Relaxed structures: I4/mmm SnF4(001) on C2/m Al2O3(100)

2 cells of SnF4(001) on 2 of Al2O3(100), with [1-10] along [001]; the film is strained by +1.0% and −2.4% in the plane and +0.4% along its normal. The learned potential PET-MAD placed the film on the substrate, for up to three pairs of terminations. DFT then relaxed up to 6 Å on each side of the interface, with the rest of the substrate held and the rest of the film rigid, and the same atoms of each slab alone.

The strained slab of I4/mmm SnF4(001) alone (40 F and 10 Sn atoms), relaxed in r2SCAN+rVV10:
50
Lattice="0 5.6097 0 -5.8057 0 0 0 0 33.6" pbc="T T F"
F -4.352 1.409 7.267
F -1.445 4.215 7.266
F -0.117 0.132 9.117
Sn -4.349 1.409 9.139
F -2.775 2.685 9.117
F -5.678 2.938 9.119
Sn -1.447 4.213 9.139
F -3.021 5.489 9.115
F -4.35 1.41 11.03
F -1.451 4.202 11.03
F -1.445 1.43 11.1
F -4.345 4.23 11.101
F -5.802 0.018 12.989
F -2.898 0.019 12.99
Sn -1.446 1.422 12.991
F -5.8 2.824 12.99
F -2.9 2.822 12.989
Sn -4.348 4.227 12.991
F -4.35 1.422 14.906
F -1.447 1.419 14.892
F -4.35 4.224 14.892
F -1.447 4.227 14.906
F -5.8 0.019 16.808
F -2.9 0.018 16.808
Sn -4.348 1.422 16.809
F -5.802 2.822 16.808
F -2.898 2.824 16.808
Sn -1.446 4.227 16.809
F -4.35 1.419 18.711
F -1.447 1.422 18.724
F -4.35 4.227 18.724
F -1.447 4.224 18.711
F -5.802 0.018 20.626
F -2.898 0.019 20.627
Sn -1.446 1.422 20.628
F -5.8 2.824 20.627
F -2.9 2.822 20.626
Sn -4.348 4.227 20.628
F -1.446 1.422 22.52
F -4.349 4.227 22.52
F -4.349 1.421 22.653
F -1.446 4.226 22.653
Sn -4.347 1.414 24.545
Sn -1.444 4.219 24.545
F -5.8 0.013 24.56
F -2.896 0.013 24.56
F -5.798 2.818 24.56
F -2.897 2.817 24.56
F -4.352 1.414 26.423
F -1.45 4.218 26.423
